Relaxed surfaces of AuAg2Li3Ga4Al2O12 (C2/m)

Miller indices refer to the conventional cell with roughly a = 15.2 Å, b = 2.9 Å, c = 11.0 Å, beta = 90.0°. A slab's termination, or an adsorbate's site, needn't be the most stable one. Unless it was free, the lattice is the bulk crystal's, which may come from another functional.

A (201) slab (8 Ag, 8 Al, 4 Au, 16 Ga, 12 Li and 48 O atoms), relaxed in r2SCAN with the first 34 atoms held:
96
Lattice="5.8256 0 0 1.4564 13.3218 0 0 0 26.8745" pbc="T T F"
Au 0 0 11.35
Au 2.913 0 11.35
O 2.913 4.396 12.286
O 5.826 4.396 12.286
O 2.913 10.091 12.258
O 5.826 10.091 12.258
Ga 1.456 3.042 12.389
Ga 4.369 3.042 12.389
Li 1.456 5.964 12.351
Li 4.369 5.964 12.351
O 2.913 7.543 12.411
O 5.826 7.543 12.411
Al 1.456 8.854 12.354
Al 4.369 8.854 12.354
O 2.913 1.693 12.52
O 5.826 1.693 12.52
Ag 2.913 11.871 13.437
Ag 5.826 11.871 13.437
O 1.456 8.737 14.246
O 4.369 8.737 14.246
O 1.456 2.95 14.392
O 4.369 2.95 14.392
Ga 2.913 7.445 14.415
Ga 5.826 7.445 14.415
Ga 2.913 1.574 14.522
Ga 5.826 1.574 14.522
Li 2.913 4.51 14.469
Li 5.826 4.51 14.469
O 1.456 6.069 14.545
O 4.369 6.069 14.545
O 1.456 0.282 14.692
O 4.369 0.282 14.692
Ag 1.456 10.47 15.501
Ag 4.369 10.47 15.501
Ag 5.826 2.805 7.398
O 2.912 13.002 7.953
O 5.827 12.998 7.951
O 5.825 7.246 8.217
O 2.913 7.312 8.24
Li 1.464 8.761 8.259
Li 4.362 8.76 8.26
O 2.913 10.429 8.315
O 5.825 10.422 8.316
Ga 1.457 11.837 8.291
Ga 4.369 11.833 8.285
O 2.913 4.714 8.401
O 5.825 4.69 8.397
Ga 1.481 6.025 8.414
Ga 4.344 6.025 8.414
Ag 1.485 1.408 9.207
Ag 4.341 1.407 9.206
O 1.456 11.62 10.229
O 4.37 11.622 10.226
Al 2.913 4.451 10.286
Al 5.825 4.465 10.333
Ga 2.913 10.266 10.308
Ga 5.826 10.264 10.307
O 1.455 3.207 10.397
O 4.371 3.207 10.397
O 1.444 5.763 10.353
O 4.381 5.763 10.353
Li 2.912 7.376 10.383
Li 5.826 7.355 10.382
O 1.456 8.923 10.418
O 4.37 8.923 10.419
O 2.913 1.472 16.527
O 5.826 1.472 16.526
Li 1.456 3.044 16.535
Li 4.369 3.038 16.517
O 2.909 7.351 16.47
O 5.829 7.351 16.47
Al 1.456 0.176 16.576
Al 4.369 0.175 16.576
O 2.903 4.626 16.565
O 5.835 4.626 16.565
Ga 1.456 5.986 16.559
Ga 4.369 6.022 16.626
O 1.457 12.256 16.613
O 4.369 12.255 16.615
Au 2.936 9.069 17.663
Au 5.803 9.068 17.663
Al 2.937 4.399 18.418
Al 5.801 4.398 18.418
O 1.456 0.026 18.514
O 4.371 0.022 18.514
O 4.369 5.643 18.534
Ga 1.457 11.972 18.501
Ga 4.369 11.979 18.507
Li 2.914 1.715 18.586
Li 5.82 1.711 18.587
O 1.456 3.228 18.6
O 4.369 3.186 18.593
O 1.456 5.648 18.556
O 2.916 10.771 18.824
O 5.823 10.769 18.823
Ag 1.456 7.602 19.446

A (001) slab (4 Ag, 4 Al, 2 Au, 8 Ga, 6 Li and 24 O atoms), relaxed in r2SCAN:
48
Lattice="5.8256 0 0 -1.4564 7.5771 0 0 0 25.3775" pbc="T T F"
Li 4.302 2.558 7.601
Li 0.067 5.06 7.588
Li -1.406 7.573 7.619
O 4.42 0.846 8.484
O -0.066 3.439 8.505
O 4.412 5.882 8.502
O 1.413 0.796 8.592
O 2.953 3.38 8.563
O 1.424 5.809 8.572
Ga 2.88 1.686 9.545
Al 1.49 4.18 9.537
Ga 2.884 6.673 9.519
Ga 0.009 1.708 9.646
Al 4.35 4.204 9.611
Ga 0.019 6.699 9.664
O 2.921 4.995 10.527
O 2.939 0.002 10.617
O 1.452 2.596 10.555
O 4.363 2.557 10.571
O -0.008 4.965 10.554
O 4.342 7.545 10.644
Au 2.927 0.002 12.679
Ag 1.457 2.536 12.694
Ag 4.369 2.522 12.711
Ag 0 5.015 12.684
Ag 2.913 5.029 12.667
Au 4.355 7.549 12.698
O 2.94 0.006 14.733
O 1.465 2.586 14.824
O 0.004 4.955 14.823
O 2.919 4.994 14.806
O 4.343 7.549 14.761
O 4.361 2.556 14.85
Ga 1.437 0.853 15.714
Ga 1.448 5.843 15.732
Al 2.932 3.347 15.767
Al -0.034 3.371 15.841
Ga 4.402 5.865 15.832
Ga 4.398 0.878 15.859
O 0.033 1.742 16.805
O 4.329 4.171 16.815
O 0.043 6.755 16.786
O 2.87 1.669 16.875
O 1.523 4.112 16.872
O 2.862 6.706 16.893
Li 1.39 2.491 17.789
Li 2.98 4.993 17.777
Li 1.406 7.555 17.759

A (201) slab (4 Ag, 4 Al, 2 Au, 8 Ga, 6 Li and 24 O atoms), relaxed in r2SCAN with the first 16 atoms held:
48
Lattice="2.9128 0 0 1.4564 13.3218 0 0 0 26.066" pbc="T T F"
O 2.913 1.072 11.45
O 1.456 8.698 11.477
Li 2.913 10.266 11.543
Al 2.913 13.157 11.546
Ga 2.913 7.344 11.581
O 1.456 11.845 11.602
O 1.456 5.995 11.712
Ag 2.913 2.852 12.629
O 2.913 13.04 13.437
O 2.913 7.252 13.584
Ga 1.456 11.747 13.607
Ga 1.456 5.877 13.714
Li 1.456 8.812 13.66
O 2.913 10.372 13.737
O 2.913 4.584 13.883
Ag 1.456 1.451 14.692
O 2.913 4.022 7.21
O 1.456 11.56 7.427
Li 2.913 12.97 7.416
O 2.913 1.449 7.529
Ga 1.456 2.858 7.503
O 1.456 8.978 7.637
Ga 2.913 10.251 7.587
Ag 2.913 5.828 8.306
Ga 2.913 1.243 9.482
O 1.456 2.626 9.46
Al 1.456 8.772 9.482
Li 1.456 11.621 9.523
O 2.913 7.503 9.618
O 2.913 10.073 9.578
O 2.913 13.24 9.623
Au 1.456 4.33 10.546
O 1.456 5.773 15.729
Li 2.913 7.317 15.689
O 1.456 11.647 15.685
O 1.456 3.234 15.816
Al 2.913 4.474 15.756
O 1.456 8.933 15.774
Ga 2.913 10.299 15.752
Au 2.913 0.054 16.873
Al 1.456 8.669 17.611
Ga 1.456 2.972 17.703
O 2.913 4.337 17.713
Li 1.456 5.98 17.768
O 2.913 7.504 17.791
O 2.913 9.936 17.761
O 2.913 1.764 18.021
Ag 2.913 11.901 18.776

A (401) slab (6 Ag, 6 Al, 3 Au, 12 Ga, 9 Li and 36 O atoms), relaxed in r2SCAN with the first 27 atoms held:
72
Lattice="2.9128 0 0 1.4564 23.1957 0 0 0 25.2427" pbc="T T F"
O 2.913 9.964 10.782
Li 1.456 18.013 10.83
O 1.456 2.867 10.878
Al 1.456 8.798 11.207
O 2.913 16.491 11.176
Ag 2.913 11.995 11.439
O 2.913 7.551 11.614
Ga 1.456 15.201 11.671
O 1.456 21.251 11.95
Li 1.456 6.013 11.982
O 2.913 14.001 12.182
O 2.913 4.486 12.341
Ga 2.913 19.987 12.438
Au 0 0 12.621
Ga 1.456 3.209 12.804
O 1.456 18.71 12.902
O 1.456 9.194 13.061
O 2.913 1.945 13.293
Li 2.913 17.183 13.261
Ga 2.913 7.995 13.572
O 1.456 15.645 13.628
Ag 1.456 11.201 13.803
Al 2.913 14.397 14.035
O 1.456 6.705 14.067
Li 2.913 5.182 14.412
O 2.913 20.328 14.364
O 1.456 13.232 14.46
O 1.456 22.69 7.18
O 2.913 5.928 7.589
Al 2.913 21.761 7.739
Ag 2.913 1.552 7.753
Ga 1.456 4.92 8.067
O 1.456 20.367 8.062
O 1.456 10.855 8.314
Li 2.913 18.867 8.325
O 2.913 3.52 8.511
O 1.456 17.246 8.758
Ga 2.913 9.754 8.884
Au 1.456 12.796 8.957
Li 2.913 6.945 9.241
O 1.456 8.443 9.285
Ga 2.913 16.134 9.251
O 1.456 14.791 9.625
O 2.913 22.018 9.569
O 1.456 5.217 10.044
Ga 1.456 20.799 9.987
Ag 1.456 0.878 10.189
Al 2.913 4.027 10.373
O 2.913 19.495 10.523
O 1.456 3.677 14.797
Al 1.456 19.211 14.75
Ag 2.913 22.371 14.996
Ga 2.913 2.395 15.238
O 2.913 17.926 15.175
Li 1.456 16.402 15.465
O 1.456 1.164 15.707
O 2.913 8.395 15.675
Ga 1.456 7.026 15.977
O 2.913 14.799 16.043
Au 2.913 10.356 16.318
Ga 1.456 13.339 16.324
O 2.913 5.925 16.495
O 1.456 19.581 16.742
Li 1.456 4.331 16.859
O 2.913 12.352 16.981
Ga 2.913 18.327 17.058
O 2.913 2.787 17.227
Al 1.456 1.46 17.517
Ag 1.456 21.668 17.465
Li 2.913 15.88 17.616
O 1.456 17.118 17.582
O 2.913 0.481 18.089

A (31-4) slab (12 Ag, 12 Al, 6 Au, 24 Ga, 18 Li and 72 O atoms), relaxed in r2SCAN:
144
Lattice="8.7466 0 0 -2.9377 14.9085 0 0 0 24.6058" pbc="T T F"
O 1.392 6.896 7.229
O 4.379 6.867 7.211
O 7.329 6.864 7.314
Ga 2.893 8.121 7.42
Ga 5.855 8.115 7.422
Al -0.023 8.104 7.511
O -1.407 9.387 7.462
O 1.386 9.377 7.499
O 4.365 9.419 7.469
Ag -0.014 3.422 7.67
Ag 5.729 3.444 7.687
Li 0.031 10.772 7.676
Li 2.841 10.791 7.688
Li 5.838 10.773 7.653
Au 2.84 3.345 7.777
O 4.409 0.038 8.006
O 1.434 0.136 8.041
O 7.188 0.069 8.04
O -1.507 12.497 7.973
O 4.285 12.485 7.994
O 1.467 12.414 8.061
Ga -0.008 13.786 8.19
Al 2.858 13.756 8.242
Ga 5.753 13.822 8.17
O 2.933 5.033 8.987
O -0.062 5.084 9.029
O 5.88 5.053 9.08
Ga 1.431 6.347 9.06
Ga 4.41 6.357 9.067
Al 7.275 6.357 9.103
Au 1.42 1.645 9.395
Ag 4.386 1.637 9.409
Ag 7.237 1.695 9.37
O -0.055 7.679 9.366
O 2.913 7.664 9.381
O 5.874 7.668 9.386
Li -1.452 9.16 9.599
Li 1.421 9.175 9.59
Li 4.368 9.161 9.57
O 0.013 10.7 9.907
O 2.846 10.727 9.875
O 5.798 10.721 9.863
Ga -1.462 12.012 9.949
Ga 4.318 12.017 9.928
Al 1.418 12.007 9.963
O 2.824 13.321 10.035
O 0.014 13.306 10.052
O 5.797 13.376 10.063
O 1.456 3.186 10.775
O 7.233 3.274 10.806
O 4.422 3.237 10.857
Ga -0.029 4.591 10.905
Ga 2.95 4.568 10.924
Al 5.826 4.588 10.923
O 1.472 5.87 11.074
O 4.413 5.871 11.078
O 7.236 5.9 11.068
Ag 2.929 0.012 11.387
Ag 5.814 0.016 11.371
Au 8.742 0.015 11.37
Li 2.915 7.434 11.387
Li 5.854 7.419 11.403
Li -0.054 7.47 11.383
O 1.392 9.047 11.746
O 4.342 9.036 11.749
O -1.429 9.016 11.779
Al -0.026 10.337 11.848
Ga 2.864 10.347 11.841
O 1.378 11.628 11.84
Ga 5.836 10.327 11.862
O -1.435 11.605 11.879
O 4.351 11.669 11.903
O 0.003 1.53 12.703
O 5.789 1.594 12.727
Ga 7.264 2.872 12.744
O 2.975 1.571 12.766
Ga 1.49 2.852 12.765
Al 4.38 2.862 12.758
O 5.782 4.183 12.827
O 0.012 4.163 12.857
O 2.961 4.152 12.86
Li 4.408 5.729 13.222
Li 1.438 5.765 13.219
Li 7.246 5.78 13.203
Ag -1.46 13.183 13.234
Ag 1.425 13.187 13.219
Au 4.358 13.184 13.236
O -0.059 7.328 13.528
O 2.882 7.329 13.532
O 5.864 7.299 13.538
Al -1.472 8.612 13.683
Ga 1.404 8.631 13.682
Ga 4.383 8.608 13.701
O -0.068 9.962 13.749
O 5.867 9.925 13.8
O 2.898 10.013 13.831
O 4.366 14.732 14.543
Al 2.936 1.192 14.643
O -1.408 14.787 14.571
O 1.402 14.801 14.554
Ga 0.036 1.182 14.678
Ga 5.816 1.187 14.657
O 1.508 2.472 14.73
O 4.341 2.499 14.699
O 7.302 2.478 14.743
Li -0.015 4.038 15.036
Li 2.933 4.024 15.016
Li 5.806 4.039 15.007
O 1.441 5.535 15.225
O 4.409 5.52 15.239
O 7.226 5.532 15.22
Ag 5.863 11.504 15.236
Ag -0.032 11.562 15.196
Au 2.934 11.554 15.211
Ga -0.056 6.842 15.538
Al 5.825 6.842 15.503
Ga 2.923 6.852 15.545
O -1.526 8.146 15.526
O 4.416 8.115 15.577
O 1.421 8.166 15.619
Ga 1.424 14.322 16.415
Ga 4.409 14.285 16.436
Al -1.442 14.351 16.363
O 2.887 0.785 16.545
O 0.068 0.714 16.611
O 5.86 0.702 16.633
O 2.92 13.063 16.564
O 5.912 13.13 16.566
O -0.055 13.161 16.6
Au 1.513 9.855 16.829
Li 1.513 2.408 16.918
Li 4.323 2.427 16.93
Ag -1.375 9.755 16.919
Ag 4.367 9.777 16.936
Li 7.262 2.426 16.953
O -0.011 3.78 17.137
O 2.968 3.822 17.107
O 5.761 3.812 17.143
Al 4.377 5.095 17.095
Ga 1.461 5.078 17.186
Ga 7.245 5.084 17.184
O 5.771 6.335 17.292
O -0.025 6.332 17.395
O 2.962 6.303 17.377
